Relaxed structures from a DFT study of Co at the (10-13)[1-210] symmetric tilt grain boundary in hcp Ru

They can include metastable forms and reference structures, such as a clean host or a free molecule. Learned potentials proposed many of the starting structures, and made any amorphous part.

A periodic cell (CoRu131, net moment 2 μB), relaxed in r2SCAN with the first 18 atoms held:
132
Lattice="8.1123 0 0 4.0562 8.2173 0 0 0 26.9493" pbc="T T T"
Ru 2.028 3.546 0
Ru 4.732 3.546 0
Ru 7.436 3.546 0
Ru 4.732 7.315 0
Ru 7.436 7.315 0
Ru 10.14 7.315 0
Ru 2.028 1.068 1.256
Ru 4.732 1.068 1.256
Ru 7.436 1.068 1.256
Ru 3.38 5.482 1.331
Ru 6.084 5.482 1.331
Ru 8.788 5.482 1.331
Ru 3.38 5.482 25.618
Ru 6.084 5.482 25.618
Ru 8.788 5.482 25.618
Ru 2.028 1.068 25.694
Ru 4.732 1.068 25.694
Ru 7.436 1.068 25.694
Ru 3.378 3.078 2.325
Ru 6.082 3.08 2.324
Ru 8.786 3.08 2.324
Ru 4.732 7.537 2.619
Ru 7.436 7.537 2.619
Ru 10.14 7.537 2.619
Ru 4.731 5.097 3.576
Ru 7.435 5.097 3.576
Ru 10.139 5.097 3.576
Ru 2.028 1.341 3.841
Ru 4.732 1.341 3.841
Ru 7.437 1.34 3.842
Ru 6.083 7.103 4.821
Ru 8.787 7.103 4.821
Ru 11.491 7.102 4.821
Ru 3.381 3.338 5.001
Ru 6.085 3.337 5.002
Ru 8.789 3.337 5.002
Ru 0.676 0.893 6.035
Ru 3.379 0.89 6.037
Ru 6.083 0.893 6.035
Ru 4.732 5.329 6.228
Ru 7.437 5.326 6.234
Ru 10.141 5.329 6.228
Ru 2.027 2.893 7.248
Ru 4.733 2.892 7.248
Ru 7.436 2.89 7.249
Ru 6.086 7.327 7.445
Ru 8.789 7.327 7.445
Ru 11.493 7.326 7.444
Ru 3.38 4.881 8.477
Ru 6.083 4.883 8.477
Ru 8.789 4.883 8.477
Ru 0.678 1.116 8.66
Ru 3.382 1.117 8.662
Ru 6.085 1.116 8.66
Ru 4.733 6.879 9.636
Ru 7.436 6.88 9.639
Ru 10.138 6.878 9.637
Ru 2.03 3.123 9.898
Ru 4.732 3.122 9.898
Ru 7.437 3.115 9.906
Ru 2.026 0.688 10.867
Ru 4.735 0.687 10.867
Ru 7.437 0.677 10.861
Ru 3.382 5.136 11.154
Ru 6.096 5.146 11.15
Ru 8.779 5.144 11.152
Ru 3.379 2.737 12.143
Ru 6.088 2.738 12.139
Ru 8.783 2.737 12.139
Ru 4.736 7.146 12.223
Ru 7.438 7.133 12.226
Ru 10.139 7.146 12.223
Ru 2.018 0.916 13.475
Ru 4.745 0.916 13.475
Ru 7.437 0.91 13.475
Ru 4.713 4.678 13.475
Co 7.433 4.697 13.475
Ru 10.155 4.678 13.475
Ru 4.735 7.147 14.727
Ru 7.437 7.136 14.725
Ru 10.138 7.148 14.727
Ru 3.38 2.736 14.807
Ru 6.09 2.738 14.81
Ru 8.784 2.737 14.81
Ru 3.381 5.136 15.796
Ru 6.096 5.146 15.798
Ru 8.779 5.145 15.797
Ru 2.026 0.689 16.084
Ru 4.735 0.688 16.084
Ru 7.437 0.677 16.089
Ru 7.437 3.116 17.043
Ru 2.029 3.124 17.052
Ru 4.732 3.123 17.051
Ru 4.733 6.878 17.313
Ru 7.436 6.88 17.311
Ru 10.139 6.878 17.313
Ru 0.676 1.117 18.29
Ru 3.381 1.119 18.288
Ru 6.085 1.117 18.29
Ru 3.38 4.881 18.473
Ru 6.083 4.883 18.474
Ru 8.789 4.883 18.475
Ru 6.085 7.328 19.504
Ru 8.789 7.328 19.504
Ru 11.493 7.327 19.504
Ru 2.027 2.892 19.701
Ru 4.733 2.892 19.702
Ru 7.436 2.89 19.701
Ru 4.731 5.33 20.722
Ru 7.436 5.327 20.716
Ru 10.141 5.33 20.722
Ru 0.676 0.893 20.916
Ru 3.38 0.89 20.913
Ru 6.083 0.893 20.916
Ru 3.381 3.339 21.948
Ru 6.085 3.338 21.947
Ru 8.789 3.338 21.947
Ru 6.084 7.103 22.129
Ru 8.788 7.103 22.129
Ru 11.492 7.102 22.129
Ru 2.028 1.342 23.109
Ru 4.732 1.342 23.11
Ru 7.437 1.341 23.108
Ru 4.732 5.098 23.374
Ru 7.436 5.098 23.374
Ru 10.14 5.098 23.374
Ru 4.732 7.538 24.33
Ru 7.436 7.537 24.33
Ru 10.14 7.538 24.33
Ru 3.378 3.079 24.625
Ru 6.082 3.08 24.626
Ru 8.787 3.08 24.626

A slab (CoRu131, net moment 0.9 μB), relaxed in r2SCAN with the first 18 atoms held:
132
Lattice="8.1123 0 0 4.0562 8.2173 0 0 0 38.53" pbc="T T F"
Ru 3.381 5.483 18.54
Ru 6.085 5.483 18.54
Ru 8.789 5.483 18.54
Ru 2.029 1.065 18.611
Ru 4.733 1.065 18.611
Ru 7.437 1.065 18.611
Ru 2.029 3.547 19.868
Ru 4.733 3.547 19.868
Ru 7.437 3.547 19.868
Ru 4.733 7.319 19.875
Ru 7.437 7.319 19.875
Ru 10.141 7.319 19.875
Ru 2.029 1.07 21.126
Ru 4.733 1.07 21.126
Ru 7.437 1.07 21.126
Ru 3.381 5.483 21.204
Ru 6.085 5.483 21.204
Ru 8.789 5.483 21.204
Ru 2.032 0.895 6.492
Ru 4.736 0.895 6.492
Ru 7.44 0.895 6.492
Ru 4.734 4.676 6.701
Ru 7.437 4.676 6.701
Ru 10.142 4.676 6.7
Ru 4.734 7.172 7.528
Ru 7.438 7.172 7.528
Ru 10.142 7.173 7.529
Ru 3.383 2.719 7.717
Ru 6.087 2.719 7.717
Ru 8.791 2.719 7.717
Ru 3.382 5.124 8.792
Ru 6.086 5.124 8.793
Ru 8.791 5.123 8.792
Ru 2.03 0.652 8.985
Ru 4.734 0.652 8.985
Ru 7.438 0.652 8.985
Ru 2.029 3.119 9.994
Ru 4.733 3.119 9.994
Ru 7.437 3.119 9.994
Ru 4.734 6.898 10.19
Ru 7.438 6.898 10.19
Ru 10.142 6.898 10.19
Ru 0.678 1.118 11.206
Ru 3.382 1.118 11.206
Ru 6.086 1.118 11.207
Ru 3.381 4.875 11.406
Ru 6.085 4.875 11.406
Ru 8.789 4.875 11.406
Ru 6.086 7.314 12.406
Ru 8.79 7.314 12.406
Ru 11.494 7.314 12.406
Ru 2.029 2.89 12.632
Ru 4.733 2.89 12.632
Ru 7.437 2.89 12.632
Ru 4.734 5.337 13.649
Ru 7.438 5.337 13.649
Ru 10.142 5.337 13.649
Ru 0.677 0.89 13.834
Ru 3.381 0.89 13.834
Ru 6.086 0.89 13.834
Ru 3.381 3.334 14.869
Ru 6.086 3.334 14.869
Ru 8.79 3.334 14.869
Ru 6.084 7.103 15.046
Ru 8.789 7.103 15.046
Ru 11.493 7.103 15.046
Ru 2.029 1.336 16.024
Ru 4.733 1.336 16.024
Ru 7.437 1.336 16.024
Ru 4.733 5.095 16.297
Ru 7.437 5.095 16.297
Ru 10.141 5.095 16.297
Ru 4.733 7.535 17.25
Ru 7.437 7.535 17.25
Ru 10.141 7.535 17.25
Ru 3.38 3.081 17.549
Ru 6.084 3.081 17.549
Ru 8.788 3.081 17.549
Ru 3.379 3.08 22.199
Ru 6.084 3.08 22.199
Ru 8.788 3.079 22.199
Ru 4.733 7.538 22.492
Ru 7.437 7.54 22.492
Ru 10.141 7.539 22.492
Ru 4.733 5.103 23.445
Ru 7.438 5.105 23.443
Ru 10.14 5.105 23.443
Ru 2.03 1.345 23.711
Ru 4.733 1.348 23.709
Ru 7.436 1.345 23.711
Ru 6.085 7.109 24.687
Ru 8.789 7.106 24.694
Ru 11.493 7.11 24.687
Ru 3.382 3.344 24.869
Ru 6.085 3.344 24.869
Ru 8.79 3.341 24.874
Ru 0.676 0.887 25.908
Ru 3.38 0.889 25.907
Ru 6.085 0.888 25.907
Ru 4.734 5.323 26.102
Ru 7.439 5.327 26.106
Ru 10.141 5.327 26.106
Ru 2.028 2.884 27.11
Ru 4.733 2.88 27.119
Ru 7.439 2.884 27.11
Ru 6.086 7.328 27.329
Ru 8.79 7.332 27.326
Ru 11.494 7.328 27.329
Ru 3.381 4.896 28.33
Ru 6.087 4.896 28.33
Ru 8.79 4.893 28.345
Ru 0.678 1.122 28.535
Ru 3.38 1.118 28.541
Ru 6.086 1.118 28.541
Ru 4.734 6.864 29.539
Ru 7.432 6.881 29.554
Ru 10.148 6.882 29.554
Ru 2.02 3.137 29.723
Ru 4.734 3.127 29.725
Ru 7.448 3.137 29.722
Ru 2.028 0.708 30.793
Ru 4.735 0.72 30.815
Ru 7.44 0.707 30.792
Ru 3.381 5.165 30.991
Ru 6.086 5.165 30.992
Ru 8.791 5.188 30.966
Co 8.789 2.644 31.767
Ru 3.383 2.679 31.821
Ru 6.086 2.679 31.82
Ru 4.736 7.107 32.026
Ru 7.435 7.107 32.048
Ru 10.148 7.106 32.047

A slab (CoRu131, net moment 1.7 μB), relaxed in r2SCAN with the first 18 atoms held:
132
Lattice="8.1123 0 0 4.0562 8.2173 0 0 0 38.53" pbc="T T F"
Ru 3.381 5.483 18.54
Ru 6.085 5.483 18.54
Ru 8.789 5.483 18.54
Ru 2.029 1.065 18.611
Ru 4.733 1.065 18.611
Ru 7.437 1.065 18.611
Ru 2.029 3.547 19.868
Ru 4.733 3.547 19.868
Ru 7.437 3.547 19.868
Ru 4.733 7.319 19.875
Ru 7.437 7.319 19.875
Ru 10.141 7.319 19.875
Ru 2.029 1.07 21.126
Ru 4.733 1.07 21.126
Ru 7.437 1.07 21.126
Ru 3.381 5.483 21.204
Ru 6.085 5.483 21.204
Ru 8.789 5.483 21.204
Ru 2.032 0.894 6.492
Ru 4.736 0.894 6.492
Ru 7.44 0.894 6.493
Ru 4.733 4.676 6.701
Ru 7.438 4.675 6.7
Ru 10.142 4.676 6.701
Ru 4.734 7.172 7.528
Ru 7.438 7.173 7.529
Ru 10.142 7.171 7.528
Ru 3.383 2.719 7.717
Ru 6.087 2.718 7.718
Ru 8.792 2.718 7.718
Ru 3.382 5.123 8.793
Ru 6.086 5.123 8.793
Ru 8.79 5.123 8.793
Ru 2.03 0.652 8.985
Ru 4.734 0.652 8.985
Ru 7.438 0.651 8.986
Ru 2.029 3.119 9.994
Ru 4.733 3.119 9.994
Ru 7.437 3.119 9.995
Ru 4.734 6.897 10.19
Ru 7.438 6.897 10.19
Ru 10.142 6.897 10.19
Ru 0.678 1.118 11.207
Ru 3.382 1.118 11.207
Ru 6.086 1.118 11.207
Ru 3.381 4.874 11.406
Ru 6.085 4.874 11.406
Ru 8.789 4.874 11.406
Ru 6.086 7.314 12.406
Ru 8.79 7.314 12.406
Ru 11.494 7.314 12.406
Ru 2.029 2.89 12.632
Ru 4.733 2.89 12.632
Ru 7.437 2.89 12.632
Ru 4.733 5.336 13.649
Ru 7.438 5.336 13.649
Ru 10.142 5.336 13.649
Ru 0.677 0.889 13.834
Ru 3.381 0.889 13.834
Ru 6.085 0.889 13.834
Ru 3.381 3.334 14.869
Ru 6.085 3.334 14.869
Ru 8.79 3.334 14.869
Ru 6.084 7.102 15.046
Ru 8.788 7.102 15.046
Ru 11.493 7.103 15.046
Ru 2.029 1.336 16.025
Ru 4.733 1.336 16.025
Ru 7.437 1.336 16.024
Ru 4.733 5.095 16.297
Ru 7.437 5.095 16.297
Ru 10.141 5.094 16.297
Ru 4.733 7.535 17.25
Ru 7.437 7.536 17.25
Ru 10.141 7.535 17.25
Ru 3.38 3.081 17.549
Ru 6.084 3.081 17.549
Ru 8.788 3.081 17.549
Ru 3.379 3.081 22.195
Ru 6.084 3.079 22.199
Ru 8.787 3.078 22.199
Ru 4.733 7.539 22.492
Ru 7.437 7.538 22.492
Ru 10.141 7.539 22.492
Ru 4.733 5.104 23.445
Ru 7.437 5.105 23.445
Ru 10.141 5.104 23.444
Ru 2.029 1.348 23.708
Ru 4.733 1.348 23.709
Ru 7.437 1.345 23.713
Ru 6.086 7.109 24.686
Ru 8.788 7.109 24.686
Ru 11.493 7.109 24.688
Ru 3.381 3.342 24.872
Ru 6.086 3.346 24.866
Ru 8.79 3.346 24.866
Ru 0.677 0.885 25.911
Ru 3.381 0.894 25.907
Ru 6.085 0.885 25.911
Ru 4.735 5.325 26.105
Ru 7.438 5.323 26.108
Ru 10.14 5.325 26.105
Ru 2.029 2.883 27.116
Ru 4.732 2.882 27.116
Ru 7.437 2.881 27.111
Ru 6.085 7.33 27.322
Ru 8.791 7.331 27.322
Ru 11.494 7.329 27.327
Ru 3.382 4.895 28.337
Ru 6.088 4.896 28.343
Ru 8.787 4.896 28.343
Ru 0.676 1.119 28.536
Ru 3.381 1.118 28.547
Ru 6.087 1.12 28.537
Ru 4.74 6.87 29.532
Ru 7.438 6.905 29.529
Ru 10.135 6.869 29.532
Ru 2.022 3.135 29.732
Ru 4.741 3.135 29.732
Ru 7.438 3.118 29.733
Ru 2.043 0.731 30.79
Ru 4.723 0.731 30.791
Ru 7.439 0.725 30.815
Ru 3.382 5.177 30.996
Ru 6.087 5.158 30.983
Ru 8.788 5.157 30.983
Ru 3.381 2.693 31.82
Ru 6.091 2.685 31.834
Ru 8.784 2.684 31.834
Ru 4.72 7.116 32.015
Co 7.438 7.117 31.98
Ru 10.157 7.116 32.015

A slab (CoRu131, net moment 2.4 μB), relaxed in r2SCAN with the first 18 atoms held:
132
Lattice="8.1123 0 0 4.0562 8.2173 0 0 0 38.53" pbc="T T F"
Ru 3.381 5.483 18.54
Ru 6.085 5.483 18.54
Ru 8.789 5.483 18.54
Ru 2.029 1.065 18.611
Ru 4.733 1.065 18.611
Ru 7.437 1.065 18.611
Ru 2.029 3.547 19.868
Ru 4.733 3.547 19.868
Ru 7.437 3.547 19.868
Ru 4.733 7.319 19.875
Ru 7.437 7.319 19.875
Ru 10.141 7.319 19.875
Ru 2.029 1.07 21.126
Ru 4.733 1.07 21.126
Ru 7.437 1.07 21.126
Ru 3.381 5.483 21.204
Ru 6.085 5.483 21.204
Ru 8.789 5.483 21.204
Ru 2.045 0.867 6.519
Ru 4.722 0.867 6.518
Ru 7.44 0.9 6.489
Ru 4.723 4.68 6.708
Ru 7.437 4.689 6.706
Ru 10.153 4.681 6.707
Ru 4.744 7.167 7.525
Ru 10.135 7.167 7.527
Co 7.438 7.145 7.556
Ru 3.383 2.718 7.727
Ru 6.088 2.722 7.7
Ru 8.79 2.723 7.701
Ru 3.382 5.124 8.799
Ru 6.093 5.139 8.787
Ru 8.784 5.139 8.786
Ru 2.041 0.641 8.999
Ru 4.723 0.641 8.998
Ru 7.438 0.646 8.981
Ru 2.026 3.123 9.986
Ru 4.737 3.122 9.986
Ru 7.438 3.119 9.986
Ru 4.734 6.9 10.192
Ru 7.438 6.91 10.209
Ru 10.142 6.9 10.192
Ru 0.675 1.123 11.206
Ru 3.382 1.118 11.206
Ru 6.089 1.123 11.205
Ru 3.381 4.87 11.404
Ru 6.086 4.875 11.403
Ru 8.789 4.875 11.403
Ru 6.084 7.318 12.415
Ru 8.792 7.318 12.414
Ru 11.494 7.314 12.405
Ru 2.03 2.892 12.629
Ru 4.732 2.892 12.629
Ru 7.437 2.892 12.634
Ru 4.734 5.336 13.649
Ru 7.438 5.336 13.648
Ru 10.142 5.336 13.65
Ru 0.676 0.888 13.828
Ru 3.381 0.889 13.833
Ru 6.086 0.888 13.828
Ru 3.381 3.331 14.865
Ru 6.085 3.335 14.87
Ru 8.79 3.335 14.87
Ru 6.084 7.102 15.048
Ru 8.789 7.102 15.048
Ru 11.493 7.102 15.046
Ru 2.029 1.339 16.026
Ru 4.733 1.339 16.025
Ru 7.437 1.337 16.023
Ru 4.732 5.096 16.299
Ru 7.437 5.095 16.297
Ru 10.141 5.096 16.299
Ru 4.733 7.536 17.25
Ru 7.437 7.536 17.251
Ru 10.141 7.536 17.25
Ru 6.084 3.081 17.548
Ru 8.788 3.081 17.548
Ru 3.38 3.082 17.552
Ru 3.379 3.079 22.199
Ru 6.084 3.079 22.199
Ru 8.788 3.079 22.199
Ru 4.733 7.538 22.492
Ru 7.437 7.539 22.493
Ru 10.141 7.538 22.492
Ru 4.733 5.104 23.445
Ru 7.437 5.104 23.445
Ru 10.141 5.104 23.445
Ru 2.029 1.346 23.71
Ru 4.733 1.346 23.71
Ru 7.437 1.346 23.711
Ru 6.085 7.11 24.688
Ru 8.789 7.11 24.688
Ru 11.494 7.11 24.688
Ru 3.381 3.345 24.869
Ru 6.086 3.345 24.869
Ru 8.79 3.345 24.869
Ru 0.676 0.889 25.909
Ru 3.381 0.889 25.908
Ru 6.085 0.889 25.909
Ru 4.733 5.324 26.107
Ru 7.438 5.324 26.107
Ru 10.142 5.324 26.107
Ru 2.029 2.882 27.115
Ru 4.733 2.882 27.115
Ru 7.437 2.882 27.115
Ru 6.086 7.332 27.326
Ru 8.79 7.332 27.326
Ru 11.494 7.332 27.326
Ru 3.382 4.897 28.337
Ru 6.086 4.897 28.336
Ru 8.79 4.897 28.336
Ru 0.677 1.12 28.539
Ru 3.381 1.12 28.539
Ru 6.085 1.12 28.539
Ru 4.734 6.872 29.542
Ru 7.438 6.872 29.542
Ru 10.142 6.872 29.542
Ru 2.03 3.128 29.729
Ru 4.734 3.128 29.729
Ru 7.438 3.128 29.729
Ru 2.031 0.724 30.81
Ru 4.735 0.724 30.81
Ru 7.439 0.724 30.811
Ru 3.382 5.178 30.996
Ru 6.086 5.177 30.996
Ru 8.79 5.177 30.996
Ru 3.382 2.683 31.825
Ru 6.086 2.684 31.824
Ru 8.789 2.684 31.824
Ru 4.735 7.115 32.036
Ru 7.439 7.115 32.036
Ru 10.143 7.115 32.036
